Relaxed structures from a DFT study of SiHI3 adsorbed on Ni-terminated δ-Ni2Si(100) (axes b < a < c)

They can include metastable forms and reference structures, such as a clean host or a free molecule. Learned potentials proposed many of the starting structures, and made any amorphous part.

A slab (HI3Ni48Si25), relaxed in rev-vdW-DF2 with the first 32 atoms held:
77
Lattice="10.2355 0 0 -0.551 10.2207 0 0 0 25" pbc="T T F"
Ni 0.311 1.679 6
Ni 7.85 4.234 6
Ni 5.154 6.789 6
Ni 2.457 9.344 6
Ni 4.737 0.949 6.646
Ni 2.041 3.504 6.646
Ni 9.58 6.059 6.646
Ni 6.883 8.614 6.646
Si 9.008 0.055 6.872
Si 6.311 2.61 6.872
Si 3.615 5.165 6.872
Si 0.918 7.72 6.872
Si 2.542 1.332 7.232
Si -0.155 3.887 7.232
Si 7.384 6.443 7.232
Si 4.687 8.998 7.232
Ni 8.507 2.226 7.459
Ni 5.81 4.782 7.459
Ni 3.114 7.337 7.459
Ni 0.417 9.892 7.459
Ni 6.777 0.401 8.104
Ni 4.081 2.956 8.104
Ni 1.384 5.511 8.104
Ni 8.923 8.067 8.104
Ni 0.762 2.154 8.508
Ni 8.3 4.709 8.508
Ni 5.604 7.264 8.508
Ni 2.907 9.819 8.508
Ni 9.268 0.329 9.154
Ni 6.571 2.884 9.154
Ni 3.874 5.439 9.154
Ni 1.178 7.994 9.154
Si 4.988 1.23 9.303
Si 7.141 8.879 9.27
Si 2.297 3.782 9.355
Si 9.848 6.326 9.353
Si 8.755 2.489 9.682
Si 6.05 5.011 9.815
Si 3.347 7.582 9.785
Si 0.64 10.134 9.799
Ni 2.765 1.578 9.922
Ni 0.078 4.135 9.94
Ni 7.617 6.674 9.912
Ni 4.942 9.272 9.908
Ni 4.466 3.418 10.534
Ni 1.805 5.948 10.534
Ni 7.247 0.946 10.62
Ni 9.361 8.448 10.564
Ni 0.198 1.72 11.084
Ni 7.896 4.06 11.145
Ni 5.197 6.844 11.064
Ni 2.517 9.398 11.052
Ni 4.749 0.953 11.516
Ni 6.874 8.615 11.47
Ni 1.996 3.44 11.584
Ni 9.497 6.007 11.584
Si 8.957 0.012 12.011
Si 6.291 2.549 12.217
Ni 5.775 4.761 12.22
Si 7.35 6.446 12.245
Ni 3.065 7.296 12.215
Si 0.819 7.618 12.246
Si 4.653 8.966 12.221
Ni 0.409 9.864 12.199
Si 2.543 1.303 12.254
Si -0.203 3.833 12.258
Si 3.525 5.075 12.285
Ni 8.511 2.128 12.871
Ni 4.07 2.901 12.888
Ni 1.316 5.449 12.875
Ni 6.713 0.328 12.968
Ni 8.863 8.083 12.958
H 5.286 9.513 13.768
Si 7.803 0.771 14.809
I 9.603 2.681 15.218
I 8.659 8.834 15.386
I 6.344 1.146 16.798

A slab (HI3Ni48Si25), relaxed in rev-vdW-DF2 with the first 32 atoms held:
77
Lattice="10.2355 0 0 -0.551 10.2207 0 0 0 25" pbc="T T F"
Ni 0.311 1.679 6
Ni 7.85 4.234 6
Ni 5.154 6.789 6
Ni 2.457 9.344 6
Ni 4.737 0.949 6.646
Ni 2.041 3.504 6.646
Ni 9.58 6.059 6.646
Ni 6.883 8.614 6.646
Si 9.008 0.055 6.872
Si 6.311 2.61 6.872
Si 3.615 5.165 6.872
Si 0.918 7.72 6.872
Si 2.542 1.332 7.232
Si -0.155 3.887 7.232
Si 7.384 6.443 7.232
Si 4.687 8.998 7.232
Ni 8.507 2.226 7.459
Ni 5.81 4.782 7.459
Ni 3.114 7.337 7.459
Ni 0.417 9.892 7.459
Ni 6.777 0.401 8.104
Ni 4.081 2.956 8.104
Ni 1.384 5.511 8.104
Ni 8.923 8.067 8.104
Ni 0.762 2.154 8.508
Ni 8.3 4.709 8.508
Ni 5.604 7.264 8.508
Ni 2.907 9.819 8.508
Ni 9.268 0.329 9.154
Ni 6.571 2.884 9.154
Ni 3.874 5.439 9.154
Ni 1.178 7.994 9.154
Si 4.99 1.231 9.332
Si 9.842 6.329 9.329
Si 7.139 8.883 9.302
Si 2.304 3.772 9.353
Si 8.751 2.481 9.743
Si 0.656 10.152 9.75
Si 6.045 5.021 9.788
Si 3.345 7.59 9.793
Ni 0.087 4.134 9.916
Ni 7.623 6.693 9.918
Ni 4.93 9.261 9.915
Ni 2.776 1.574 9.95
Ni 4.479 3.414 10.531
Ni 1.824 5.933 10.523
Ni 7.213 0.931 10.62
Ni 9.41 8.527 10.57
Ni 5.195 6.827 11.037
Ni 0.283 1.659 11.065
Ni 7.888 4.194 11.052
Ni 2.389 9.374 11.101
Ni 6.863 8.59 11.525
Ni 4.723 0.893 11.555
Ni 2.004 3.449 11.587
Ni 9.524 6.026 11.552
Si 8.948 0.011 11.956
Si 6.259 2.547 12.139
Si 0.851 7.649 12.13
Si -0.177 3.864 12.223
Ni 5.773 4.755 12.21
Ni 3.083 7.281 12.218
Si 4.653 8.931 12.226
Si 2.508 1.293 12.278
Si 3.526 5.066 12.297
Si 7.359 6.424 12.257
Ni 8.504 2.206 12.546
Ni 0.357 9.886 12.532
Ni 4.061 2.889 12.877
Ni 1.319 5.48 12.867
Ni 8.88 8.015 12.942
Ni 6.722 0.299 12.983
H 6.022 0.658 14.282
Si 7.802 0.338 14.853
I -0.466 9.349 14.955
I 8.649 2.768 15.157
I 6.469 9.75 17.083
